Relaxed structures from a DFT study of these cases:
- trichloro(cyclopentadienyl)hafnium adsorbed on a full inhibitor layer of acetic acid (bound by AcOH + NH2* → C2H3O2* + NH3; 4.3 per nm²) on amorphous Si3N4 with 4.3 NH2 and 4.3 NH per nm²
- the reaction [C2H3O2]* + HfCpCl3 → Cl* + [C2H3O2]Hf(C5H5)Cl2 (HfCpCl3 = trichloro(cyclopentadienyl)hafnium) at a full inhibitor layer of acetic acid (bound by AcOH + NH2* → C2H3O2* + NH3; 4.3 per nm²) on amorphous Si3N4 with 4.3 NH2 and 4.3 NH per nm²
- the reaction N-H* + HfCpCl3 → N-Hf(C5H5)Cl2* + HCl (HfCpCl3 = trichloro(cyclopentadienyl)hafnium) at a full inhibitor layer of acetic acid (bound by AcOH + NH2* → C2H3O2* + NH3; 4.3 per nm²) on amorphous Si3N4 with 4.3 NH2 and 4.3 NH per nm²
- trichloro(cyclopentadienyl)hafnium adsorbed on a full inhibitor layer of acetic acid (bound by AcOH + NH2* → C2H3O2* + NH3; 4.3 per nm²), less one molecule per cell, on amorphous Si3N4 with 4.3 NH2 and 4.3 NH per nm²
- the reaction N-H* + HfCpCl3 → N-Hf(C5H5)Cl2* + HCl (HfCpCl3 = trichloro(cyclopentadienyl)hafnium) at a full inhibitor layer of acetic acid (bound by AcOH + NH2* → C2H3O2* + NH3; 4.3 per nm²), less one molecule per cell, on amorphous Si3N4 with 4.3 NH2 and 4.3 NH per nm²
- the reaction [C2H3O2]* + HfCpCl3 → Cl* + [C2H3O2]Hf(C5H5)Cl2 (HfCpCl3 = trichloro(cyclopentadienyl)hafnium) at a full inhibitor layer of acetic acid (bound by AcOH + NH2* → C2H3O2* + NH3; 4.3 per nm²), less one molecule per cell, on amorphous Si3N4 with 4.3 NH2 and 4.3 NH per nm²

They can include metastable forms and reference structures, such as a clean host or a free molecule. Learned potentials proposed many of the starting structures, and made any amorphous part.

A slab (C15Cl2H37HfN41O10Si31), relaxed in r2SCAN+rVV10 with the first 39 atoms held:
137
Lattice="10.7284 0 0 0.5929 10.8538 0 0 0 27.5" pbc="T T F"
H 2.188 4.547 6
H 5.754 2.33 6.18
H 10.494 4.261 6.169
H 3.997 7.335 6.398
H 6.981 8.052 6.417
H 3.483 2.948 6.589
H 6.258 10.457 6.727
H 5.228 4.859 6.786
Si 1.007 4.577 6.898
H 1.956 8.568 7.009
H 10.335 1.802 7.178
N 3.734 6.919 7.282
Si 5.192 1.868 7.478
N 3.711 2.662 7.536
N 8.811 6.255 7.483
H 2.967 10.382 7.474
N 5.474 0.144 7.553
H 8.732 0.884 7.605
H 11.187 8.916 7.608
N 0.959 6.191 7.706
Si 7.428 7.49 7.714
N 8.138 0.096 7.828
Si 4.791 5.75 7.882
Si 2.231 7.385 7.867
N 10.335 8.554 8.019
N 1.193 3.546 8.275
Si 10.277 6.88 8.401
N 3.258 10.443 8.433
Si 10.619 2.415 8.501
N 6.178 6.616 8.522
Si 6.697 0.455 8.707
N 6.376 2.136 8.839
Si 2.889 3.427 8.774
Si 9.291 9.658 8.783
Si 8.696 4.95 8.914
N 7.897 8.588 8.904
N 9.094 3.269 8.985
N 3.942 4.813 9.137
N 2.371 7.853 9.543
Si 2.262 0.792 9.615
N 0.542 1.153 9.584
Si 3.476 9.26 9.643
Si 7.484 3.04 9.837
N 9.792 5.97 9.791
N 7.272 4.749 9.887
N 3.093 2.258 9.976
N 4.976 8.639 10.012
Si 6.626 8.93 10.023
Si 6.416 6.208 10.222
N 7.116 10.532 10.342
N 9.654 10.522 10.299
Si 3.938 5.083 10.83
N 3.402 10.561 10.816
Si 10.526 0.249 10.901
Si 1.982 7.066 11.105
N 6.997 7.624 11.123
N 5.004 6.289 11.233
N 2.301 5.329 11.254
N 7.753 2.484 11.476
Si 10.026 5.758 11.454
Si 8.448 10.279 11.494
Si 3.681 2.445 11.582
N 4.672 3.788 11.632
Si 4.733 7.947 11.649
N 0.964 9.676 11.625
N 10.497 4.103 11.799
N 0.403 7.032 11.758
N 4.742 1.241 12.138
N 3.048 8.009 12.127
N 10.448 1.359 12.295
Si 9.402 2.768 12.252
Si 1.431 4.228 12.286
N 9.015 8.822 12.321
Si 4.351 10.705 12.276
Si 6.433 1.672 12.494
N 2.214 2.689 12.505
N 8.695 6.008 12.497
Si 7.952 7.512 12.518
Si 10.68 8.537 12.468
H 4.925 4.101 12.569
N 5.19 9.274 12.684
N 7.304 0.265 12.848
Si 2.135 9.349 12.863
Si 1.275 1.409 13.161
N 2.306 0.007 13.32
H 8.588 5.379 13.283
H 6.012 9.382 13.261
H 7.672 0.085 13.774
O 8.997 3.274 13.79
O 6.229 2.584 13.899
O 1.359 4.798 13.869
N 0.917 8.701 13.915
O 7.168 7.79 13.96
O 3.575 5.063 14.13
C 2.479 4.843 14.6
O 6.544 5.742 14.617
O 0.896 2.009 14.727
C 5.571 2.015 14.946
C 6.705 6.91 14.875
O 5.221 0.858 14.953
C 8.738 2.722 14.986
O 8.671 1.529 15.17
O 0.374 0.026 15.489
H 3.236 7.038 15.536
H 3.717 9.664 15.628
C 0.522 1.221 15.705
H 5.308 3.99 15.753
H 7.755 4.415 15.785
Cl 10.052 6.786 15.785
C 8.587 3.758 16.044
C 2.247 4.518 16.038
Hf 0.681 8.793 15.95
C 5.355 2.955 16.086
H 2.302 3.432 16.108
H 9.47 4.396 16.055
H 5.954 8.514 16.065
C 6.472 7.564 16.193
H 1.254 4.833 16.348
C 2.891 7.708 16.31
C 3.156 9.093 16.357
H 4.457 2.654 16.62
H 7.451 7.794 16.625
H 3.028 4.944 16.661
H 6.194 2.838 16.774
H 5.915 6.904 16.854
H 10.776 2.86 16.991
H 8.429 3.291 17.012
C 0.371 1.827 17.053
Cl 9.559 9.728 17.224
C 2.083 7.386 17.434
H 1.349 1.82 17.543
C 2.53 9.615 17.513
H 10.405 1.221 17.632
H 1.68 6.423 17.687
H 2.542 10.646 17.826
C 1.87 8.567 18.179
H 1.266 8.655 19.068

A slab (C10H33N41O10Si31), relaxed in r2SCAN+rVV10 with the first 39 atoms held:
125
Lattice="10.7284 0 0 0.5929 10.8538 0 0 0 25" pbc="T T F"
H 2.188 4.547 6
H 5.754 2.33 6.18
H 10.494 4.261 6.169
H 3.997 7.335 6.398
H 6.981 8.052 6.418
H 3.483 2.948 6.589
H 6.258 10.457 6.727
H 5.228 4.859 6.786
Si 1.007 4.577 6.898
H 1.956 8.568 7.009
H 10.335 1.802 7.179
N 3.734 6.919 7.282
Si 5.192 1.868 7.478
N 3.711 2.662 7.536
N 8.811 6.255 7.483
H 2.967 10.382 7.474
N 5.474 0.144 7.553
H 8.732 0.884 7.606
H 11.187 8.916 7.608
N 0.959 6.191 7.706
Si 7.428 7.49 7.714
N 8.138 0.096 7.828
Si 4.791 5.75 7.882
Si 2.231 7.385 7.867
N 10.335 8.554 8.019
N 1.193 3.546 8.275
Si 10.277 6.88 8.401
N 3.258 10.443 8.433
Si 10.619 2.415 8.501
N 6.178 6.616 8.522
Si 6.697 0.455 8.707
N 6.376 2.136 8.839
Si 2.889 3.427 8.774
Si 9.291 9.658 8.783
Si 8.696 4.95 8.914
N 7.897 8.588 8.904
N 9.094 3.269 8.985
N 3.942 4.813 9.137
N 2.371 7.853 9.543
Si 2.261 0.793 9.616
N 0.539 1.149 9.575
Si 3.479 9.26 9.637
Si 7.49 3.038 9.843
N 9.795 5.962 9.792
N 7.271 4.747 9.886
N 3.081 2.263 9.986
N 4.975 8.628 9.999
Si 6.625 8.926 10.019
Si 6.413 6.202 10.216
N 7.103 10.531 10.338
N 9.646 10.527 10.304
Si 3.935 5.082 10.832
N 3.408 10.557 10.809
Si 10.519 0.266 10.901
Si 1.981 7.065 11.102
N 7.003 7.612 11.107
N 5.008 6.285 11.24
N 2.304 5.331 11.274
N 7.766 2.499 11.484
Si 10.036 5.747 11.456
Si 8.428 10.299 11.496
Si 3.667 2.451 11.598
N 4.665 3.79 11.637
Si 4.734 7.947 11.637
N 0.965 9.687 11.613
N 0.397 7.043 11.744
N 10.51 4.106 11.835
N 4.743 1.251 12.144
N 3.049 8.004 12.131
N 10.46 1.359 12.29
Si 9.416 2.761 12.281
Si 1.446 4.233 12.335
N 8.992 8.831 12.315
Si 4.362 10.709 12.266
Si 10.661 8.558 12.417
Si 6.431 1.7 12.5
N 2.218 2.696 12.546
N 8.717 6.013 12.514
Si 7.953 7.504 12.499
H 4.89 4.099 12.581
N 5.206 9.278 12.654
Si 2.145 9.361 12.84
N 7.275 0.272 12.856
Si 1.275 1.396 13.201
H 6.021 9.381 13.239
H 8.579 5.397 13.309
N 2.918 10.848 13.306
H 7.77 0.22 13.743
O 9.05 3.174 13.85
O 6.253 2.662 13.867
O 1.348 4.951 13.865
O 7.071 7.709 13.897
N 0.875 8.78 13.87
O 3.566 5.12 14.184
C 2.431 5.301 14.573
H 0.978 8.062 14.571
O 0.837 1.817 14.733
C 6.686 6.858 14.871
O 5.207 1.02 15.009
C 5.602 2.162 14.956
C 8.935 2.546 15.042
O 7.163 5.759 15.005
H 4.76 7.685 15.104
O 8.625 1.386 15.161
H 5.565 4.172 15.708
C 5.626 7.463 15.732
H 2.876 0.204 15.923
C 1.582 1.855 15.875
C 2.104 5.958 15.881
H 2.567 6.946 15.907
H 10.223 3.886 16.049
H 1.032 6.035 16.043
C 5.465 3.152 16.064
H 8.513 4.308 16.134
H 5.979 8.415 16.135
C 9.219 3.477 16.173
H 1.781 10.633 16.219
C 1.959 0.52 16.428
O 1.857 2.911 16.381
H 5.349 6.78 16.529
H 4.511 2.992 16.564
H 2.546 5.362 16.678
H 6.264 2.95 16.784
H 9.142 2.948 17.119
H 2.155 0.611 17.494

A slab (C8ClH30N41O8Si31), relaxed in r2SCAN+rVV10 with the first 39 atoms held:
119
Lattice="10.7284 0 0 0.5929 10.8538 0 0 0 27.5" pbc="T T F"
H 2.188 4.547 6
H 5.754 2.33 6.18
H 10.494 4.261 6.169
H 3.997 7.335 6.398
H 6.981 8.052 6.417
H 3.483 2.948 6.589
H 6.258 10.457 6.727
H 5.228 4.859 6.786
Si 1.007 4.577 6.898
H 1.956 8.568 7.009
H 10.335 1.802 7.178
N 3.734 6.919 7.282
Si 5.192 1.868 7.478
N 3.711 2.662 7.536
N 8.811 6.255 7.483
H 2.967 10.382 7.474
N 5.474 0.144 7.553
H 8.732 0.884 7.605
H 11.187 8.916 7.608
N 0.959 6.191 7.706
Si 7.428 7.49 7.714
N 8.138 0.096 7.828
Si 4.791 5.75 7.882
Si 2.231 7.385 7.867
N 10.335 8.554 8.019
N 1.193 3.546 8.275
Si 10.277 6.88 8.401
N 3.258 10.443 8.433
Si 10.619 2.415 8.501
N 6.178 6.616 8.522
Si 6.697 0.455 8.707
N 6.376 2.136 8.839
Si 2.889 3.427 8.774
Si 9.291 9.658 8.783
Si 8.696 4.95 8.914
N 7.897 8.588 8.904
N 9.094 3.269 8.985
N 3.942 4.813 9.137
N 2.371 7.853 9.543
Si 2.257 0.793 9.616
N 0.534 1.143 9.576
Si 3.484 9.26 9.636
Si 7.493 3.037 9.834
N 9.802 5.956 9.785
N 7.27 4.744 9.879
N 3.078 2.261 9.985
N 4.98 8.635 10.026
Si 6.637 8.918 10.04
Si 6.418 6.199 10.214
N 7.106 10.53 10.346
N 9.642 10.504 10.32
Si 3.934 5.089 10.828
N 3.41 10.558 10.808
Si 10.515 0.259 10.906
Si 1.969 7.065 11.103
N 7.049 7.584 11.093
N 5.009 6.291 11.235
N 2.302 5.334 11.27
Si 10.044 5.743 11.444
N 7.778 2.499 11.468
Si 8.42 10.294 11.521
Si 3.671 2.455 11.595
N 4.667 3.795 11.625
Si 4.7 7.94 11.644
N 0.961 9.684 11.626
N 0.385 7.05 11.741
N 10.521 4.101 11.819
N 4.753 1.261 12.145
N 3.032 7.99 12.146
N 10.468 1.357 12.292
Si 9.425 2.759 12.266
Si 1.45 4.23 12.331
Si 4.382 10.711 12.25
Si 10.65 8.558 12.438
N 8.972 8.829 12.369
Si 6.443 1.718 12.493
N 2.224 2.693 12.543
N 8.724 5.993 12.503
Si 7.94 7.481 12.52
H 4.891 4.105 12.568
N 5.264 9.283 12.602
Si 2.144 9.361 12.849
N 7.307 0.312 12.868
Si 1.287 1.392 13.203
H 8.641 5.354 13.282
N 2.939 10.84 13.308
H 5.642 9.213 13.537
H 7.736 0.198 13.78
O 6.276 2.741 13.818
O 9.051 3.215 13.823
O 1.351 4.961 13.857
N 0.875 8.784 13.881
O 3.575 5.035 14.15
Cl 6.934 7.402 14.344
C 2.456 5.283 14.547
H 0.975 8.084 14.602
O 0.838 1.823 14.728
C 5.616 2.324 14.934
C 8.911 2.647 15.042
O 5.178 1.205 15.052
O 8.616 1.494 15.217
H 5.743 4.37 15.6
C 2.183 6.001 15.833
H 2.681 6.972 15.799
H 2.912 0.292 15.919
C 1.569 1.904 15.878
C 5.526 3.38 15.99
H 8.554 4.538 15.96
H 1.119 6.119 16.021
C 9.164 3.648 16.124
H 10.213 3.95 16.071
H 1.839 10.683 16.271
C 2.002 0.594 16.445
O 1.785 2.978 16.377
H 4.527 3.353 16.424
H 2.63 5.429 16.645
H 6.239 3.121 16.776
H 8.953 3.213 17.097
H 2.225 0.709 17.502

A molecule (C7Cl2H8HfO2), relaxed in r2SCAN+rVV10:
20
C7Cl2H8HfO2
C -2.322 2.307 -1.604
C -1.789 1.188 -0.761
O -0.442 1.16 -0.74
O -2.462 0.39 -0.16
H -3.407 2.297 -1.599
H -1.945 2.206 -2.622
H -1.95 3.258 -1.221
Hf 1.192 0.286 -0.135
C -0.135 -1.743 0.332
C 1.178 -2.186 0.058
C 2.028 -1.698 1.082
C 1.232 -0.973 2.001
C -0.102 -0.991 1.534
H -1.014 -1.902 -0.274
H 1.491 -2.757 -0.802
H 3.097 -1.842 1.141
H 1.591 -0.46 2.879
H -0.952 -0.493 1.975
Cl 2.308 1.983 1.036
Cl 2.403 -0.029 -2.119

A molecule (C7Cl2H8HfO2), relaxed in r2SCAN+rVV10:
20
C7Cl2H8HfO2
C -2.1 1.736 -2.16
C -0.985 1.243 -1.309
O -0.085 0.47 -1.769
O -0.902 1.567 -0.081
H -3.01 1.199 -1.884
H -1.888 1.566 -3.211
H -2.277 2.792 -1.959
Hf 0.988 0.47 0.147
C -0.406 -1.564 0.5
C 0.907 -2.007 0.223
C 1.743 -1.581 1.284
C 0.942 -0.884 2.22
C -0.385 -0.868 1.734
H -1.266 -1.703 -0.136
H 1.229 -2.529 -0.665
H 2.809 -1.734 1.347
H 1.291 -0.41 3.123
H -1.224 -0.371 2.196
Cl 1.662 2.24 1.551
Cl 2.957 0.368 -1.151

A slab (C13Cl3H37HfN42O8Si31), relaxed in r2SCAN+rVV10 with the first 39 atoms held:
135
Lattice="10.7284 0 0 0.5929 10.8538 0 0 0 27.5" pbc="T T F"
H 2.188 4.547 6
H 5.754 2.33 6.18
H 10.494 4.261 6.169
H 3.997 7.335 6.398
H 6.981 8.052 6.417
H 3.483 2.948 6.589
H 6.258 10.457 6.727
H 5.228 4.859 6.786
Si 1.007 4.577 6.898
H 1.956 8.568 7.009
H 10.335 1.802 7.178
N 3.734 6.919 7.282
Si 5.192 1.868 7.478
N 3.711 2.662 7.536
N 8.811 6.255 7.483
H 2.967 10.382 7.474
N 5.474 0.144 7.553
H 8.732 0.884 7.605
H 11.187 8.916 7.608
N 0.959 6.191 7.706
Si 7.428 7.49 7.714
N 8.138 0.096 7.828
Si 4.791 5.75 7.882
Si 2.231 7.385 7.867
N 10.335 8.554 8.019
N 1.193 3.546 8.275
Si 10.277 6.88 8.401
N 3.258 10.443 8.433
Si 10.619 2.415 8.501
N 6.178 6.616 8.522
Si 6.697 0.455 8.707
N 6.376 2.136 8.839
Si 2.889 3.427 8.774
Si 9.291 9.658 8.783
Si 8.696 4.95 8.914
N 7.897 8.588 8.904
N 9.094 3.269 8.985
N 3.942 4.813 9.137
N 2.371 7.853 9.543
Si 2.256 0.794 9.616
N 0.537 1.142 9.575
Si 3.476 9.264 9.64
Si 7.49 3.035 9.845
N 9.81 5.952 9.785
N 7.271 4.745 9.884
N 3.087 2.258 9.983
N 4.971 8.648 10.034
Si 6.63 8.921 10.031
Si 6.419 6.202 10.214
N 7.112 10.53 10.334
N 9.659 10.502 10.315
Si 3.942 5.083 10.829
N 3.39 10.558 10.82
Si 10.517 0.275 10.917
Si 1.974 7.062 11.099
N 7.022 7.596 11.085
N 5.006 6.29 11.236
N 2.311 5.337 11.269
N 7.757 2.476 11.475
Si 10.041 5.743 11.45
Si 8.429 10.3 11.501
Si 3.689 2.444 11.588
N 4.682 3.785 11.618
Si 4.705 7.94 11.648
N 0.39 7.053 11.739
N 0.931 9.711 11.714
N 10.545 4.117 11.842
N 3.023 7.994 12.147
N 4.745 1.24 12.157
N 10.481 1.382 12.285
Si 9.405 2.793 12.333
Si 1.468 4.237 12.328
N 8.949 8.825 12.34
Si 4.365 10.698 12.271
Si 10.612 8.545 12.425
Si 6.446 1.686 12.494
N 2.246 2.693 12.539
N 8.716 6.01 12.481
Si 7.915 7.481 12.509
H 4.93 4.093 12.557
N 5.253 9.274 12.628
N 7.38 0.335 12.862
Si 2.14 9.337 12.891
Si 1.298 1.398 13.154
H 8.514 5.344 13.219
N 2.913 10.837 13.329
H 5.603 9.175 13.572
H 8.031 10.732 13.765
O 6.245 2.656 13.86
N 8.998 3.2 13.937
O 1.453 4.85 13.91
O 7.024 7.578 13.915
N 0.863 8.608 13.933
O 3.681 5.062 14.123
H 1.135 7.645 14.141
H 8.04 3.359 14.209
H 9.622 3.842 14.406
C 2.588 4.94 14.632
O 0.871 1.966 14.701
O 7.126 5.501 14.785
C 6.887 6.675 14.921
C 5.723 2.104 14.991
O 5.389 0.946 15.052
Cl 9.043 9.957 15.647
O 0.518 0.038 15.713
C 0.394 1.263 15.69
H 5.137 3.991 15.76
Cl 10.132 6.721 15.792
H 5.382 7.702 16.001
Cl 2.859 8.287 15.975
C 5.644 3.09 16.108
C 2.368 4.806 16.105
C 6.392 7.321 16.168
H 2.342 3.735 16.328
Hf 11.184 8.89 16.3
H 6.653 3.403 16.383
H 1.417 5.246 16.399
H 7.029 8.176 16.405
H 9.36 1.808 16.637
H 10.574 3.109 16.618
H 3.194 5.263 16.644
C 10.424 2.041 16.746
H 5.14 2.64 16.959
H 6.382 6.599 16.981
H 10.74 1.713 17.735
H 9.837 10.849 18.345
H 8.889 8.363 18.353
C 9.925 8.642 18.461
C 1.114 9.884 18.533
C 10.433 9.957 18.45
H 1.809 10.709 18.513
H 10.961 6.679 18.581
C 11.021 7.755 18.573
C 1.472 8.52 18.627
H 2.476 8.137 18.678

A slab (C13Cl3H37HfN42O8Si31), relaxed in r2SCAN+rVV10 with the first 39 atoms held:
135
Lattice="10.7284 0 0 0.5929 10.8538 0 0 0 27.5" pbc="T T F"
H 2.188 4.547 6
H 5.754 2.33 6.18
H 10.494 4.261 6.169
H 3.997 7.335 6.398
H 6.981 8.052 6.417
H 3.483 2.948 6.589
H 6.258 10.457 6.727
H 5.228 4.859 6.786
Si 1.007 4.577 6.898
H 1.956 8.568 7.009
H 10.335 1.802 7.178
N 3.734 6.919 7.282
Si 5.192 1.868 7.478
N 3.711 2.662 7.536
N 8.811 6.255 7.483
H 2.967 10.382 7.474
N 5.474 0.144 7.553
H 8.732 0.884 7.605
H 11.187 8.916 7.608
N 0.959 6.191 7.706
Si 7.428 7.49 7.714
N 8.138 0.096 7.828
Si 4.791 5.75 7.882
Si 2.231 7.385 7.867
N 10.335 8.554 8.019
N 1.193 3.546 8.275
Si 10.277 6.88 8.401
N 3.258 10.443 8.433
Si 10.619 2.415 8.501
N 6.178 6.616 8.522
Si 6.697 0.455 8.707
N 6.376 2.136 8.839
Si 2.889 3.427 8.774
Si 9.291 9.658 8.783
Si 8.696 4.95 8.914
N 7.897 8.588 8.904
N 9.094 3.269 8.985
N 3.942 4.813 9.137
N 2.371 7.853 9.543
Si 2.257 0.794 9.616
N 0.537 1.141 9.575
Si 3.476 9.263 9.639
Si 7.489 3.035 9.844
N 9.809 5.953 9.785
N 7.271 4.744 9.884
N 3.087 2.257 9.983
N 4.971 8.647 10.033
Si 6.63 8.921 10.031
Si 6.419 6.201 10.214
N 7.112 10.529 10.334
N 9.658 10.502 10.315
Si 3.942 5.084 10.829
N 3.391 10.558 10.82
Si 10.517 0.274 10.917
Si 1.974 7.062 11.099
N 7.023 7.596 11.085
N 5.007 6.29 11.236
N 2.311 5.338 11.268
N 7.756 2.477 11.475
Si 10.041 5.743 11.451
Si 8.429 10.3 11.502
Si 3.689 2.445 11.587
N 4.682 3.786 11.618
Si 4.704 7.939 11.648
N 0.39 7.053 11.74
N 0.931 9.71 11.712
N 10.545 4.117 11.842
N 3.023 7.994 12.147
N 4.745 1.24 12.157
N 10.481 1.382 12.284
Si 9.404 2.792 12.332
Si 1.468 4.237 12.327
N 8.95 8.825 12.342
Si 4.365 10.698 12.27
Si 10.613 8.546 12.425
Si 6.445 1.687 12.493
N 2.246 2.694 12.538
N 8.715 6.008 12.482
Si 7.915 7.48 12.509
H 4.926 4.095 12.558
N 5.252 9.275 12.627
N 7.377 0.334 12.861
Si 2.141 9.338 12.89
Si 1.298 1.399 13.152
H 8.52 5.345 13.224
N 2.913 10.838 13.329
H 5.609 9.177 13.569
H 8.037 10.738 13.767
O 6.243 2.66 13.857
N 8.996 3.194 13.937
O 1.452 4.852 13.909
O 7.024 7.579 13.915
N 0.864 8.611 13.933
O 3.68 5.07 14.12
H 1.135 7.649 14.142
H 8.038 3.369 14.203
H 9.625 3.829 14.41
C 2.588 4.947 14.63
O 0.871 1.967 14.701
O 7.14 5.512 14.806
C 6.898 6.687 14.932
C 5.722 2.11 14.989
O 5.391 0.951 15.053
O 0.53 0.042 15.721
C 0.4 1.266 15.693
Cl 9.052 9.974 15.653
H 5.139 4.001 15.752
Cl 10.131 6.734 15.795
H 5.409 7.741 16.008
Cl 2.867 8.301 15.971
C 5.64 3.099 16.103
C 2.367 4.819 16.103
C 6.414 7.346 16.175
H 2.336 3.749 16.328
Hf 11.191 8.899 16.304
H 6.65 3.407 16.382
H 1.417 5.264 16.393
H 7.064 8.194 16.402
H 9.365 1.816 16.633
H 10.582 3.113 16.621
H 3.193 5.275 16.643
C 10.429 2.045 16.748
H 5.132 2.652 16.953
H 6.397 6.631 16.994
H 10.74 1.716 17.738
H 8.894 8.357 18.36
H 9.835 10.845 18.361
C 9.929 8.638 18.467
C 1.115 9.884 18.54
C 10.433 9.955 18.46
H 1.808 10.711 18.525
H 10.97 6.677 18.576
C 11.027 7.753 18.573
C 1.476 8.521 18.626
H 2.482 8.14 18.672

A slab (C8H32N42O8Si31), relaxed in r2SCAN+rVV10 with the first 39 atoms held:
121
Lattice="10.7284 0 0 0.5929 10.8538 0 0 0 25" pbc="T T F"
H 2.188 4.547 6
H 5.754 2.33 6.18
H 10.494 4.261 6.169
H 3.997 7.335 6.398
H 6.981 8.052 6.418
H 3.483 2.948 6.589
H 6.258 10.457 6.727
H 5.228 4.859 6.786
Si 1.007 4.577 6.898
H 1.956 8.568 7.009
H 10.335 1.802 7.179
N 3.734 6.919 7.282
Si 5.192 1.868 7.478
N 3.711 2.662 7.536
N 8.811 6.255 7.483
H 2.967 10.382 7.474
N 5.474 0.144 7.553
H 8.732 0.884 7.606
H 11.187 8.916 7.608
N 0.959 6.191 7.706
Si 7.428 7.49 7.714
N 8.138 0.096 7.828
Si 4.791 5.75 7.882
Si 2.231 7.385 7.867
N 10.335 8.554 8.019
N 1.193 3.546 8.275
Si 10.277 6.88 8.401
N 3.258 10.443 8.433
Si 10.619 2.415 8.501
N 6.178 6.616 8.522
Si 6.697 0.455 8.707
N 6.376 2.136 8.839
Si 2.889 3.427 8.774
Si 9.291 9.658 8.783
Si 8.696 4.95 8.914
N 7.897 8.588 8.904
N 9.094 3.269 8.985
N 3.942 4.813 9.137
N 2.371 7.853 9.543
Si 2.259 0.796 9.616
N 0.539 1.143 9.567
Si 3.48 9.262 9.635
Si 7.492 3.032 9.838
N 9.801 5.957 9.784
N 7.271 4.741 9.887
N 3.081 2.265 9.995
N 4.976 8.638 10.025
Si 6.635 8.918 10.034
Si 6.419 6.198 10.212
N 7.106 10.529 10.34
N 9.647 10.522 10.315
Si 3.933 5.092 10.829
N 3.414 10.561 10.807
Si 10.525 0.269 10.907
Si 1.964 7.077 11.106
N 7.047 7.584 11.076
N 5.01 6.292 11.242
N 2.306 5.345 11.279
Si 10.041 5.741 11.444
N 7.754 2.467 11.468
Si 8.428 10.319 11.507
Si 3.665 2.454 11.611
N 4.659 3.797 11.634
Si 4.693 7.944 11.637
N 0.961 9.676 11.608
N 11.105 7.055 11.734
N 10.527 4.099 11.801
N 4.74 1.257 12.18
N 3.028 8 12.152
N 10.486 1.365 12.282
Si 9.407 2.768 12.318
Si 1.442 4.228 12.307
Si 4.365 10.707 12.259
Si 10.634 8.566 12.425
N 8.952 8.846 12.363
Si 6.44 1.71 12.491
N 8.725 6.008 12.5
Si 7.938 7.486 12.494
N 2.226 2.706 12.566
H 4.903 4.103 12.573
N 5.267 9.283 12.605
N 7.38 0.36 12.881
Si 2.124 9.371 12.859
Si 1.283 1.399 13.217
H 8.633 5.392 13.301
N 2.929 10.845 13.313
H 5.607 9.174 13.55
H 7.886 10.707 13.748
O 6.224 2.732 13.827
N 8.981 3.163 13.919
O 1.3 4.937 13.855
O 7.002 7.574 13.891
N 0.843 8.807 13.862
H 8.047 3.44 14.173
O 3.499 5.201 14.216
H 9.682 3.631 14.475
C 2.347 5.307 14.587
O 0.85 1.941 14.73
H 0.887 8.272 14.712
C 6.849 6.737 14.937
C 5.78 2.198 14.995
O 5.613 1.011 15.142
O 7.535 5.759 15.121
H 4.806 7.177 15.242
H 4.821 3.968 15.649
C 5.731 7.183 15.824
C 0.511 1.269 15.861
C 1.966 5.842 15.938
O 0.734 0.104 16.04
C 5.544 3.244 16.033
H 0.905 6.072 16.002
H 6.467 3.801 16.21
H 2.566 6.722 16.168
H 5.909 8.205 16.162
H 9.507 2.286 16.493
H 2.208 5.082 16.685
H 5.633 6.513 16.674
C 10.538 2.168 16.835
H 5.188 2.781 16.949
H 0.263 3.159 16.854
H 10.54 1.719 17.824
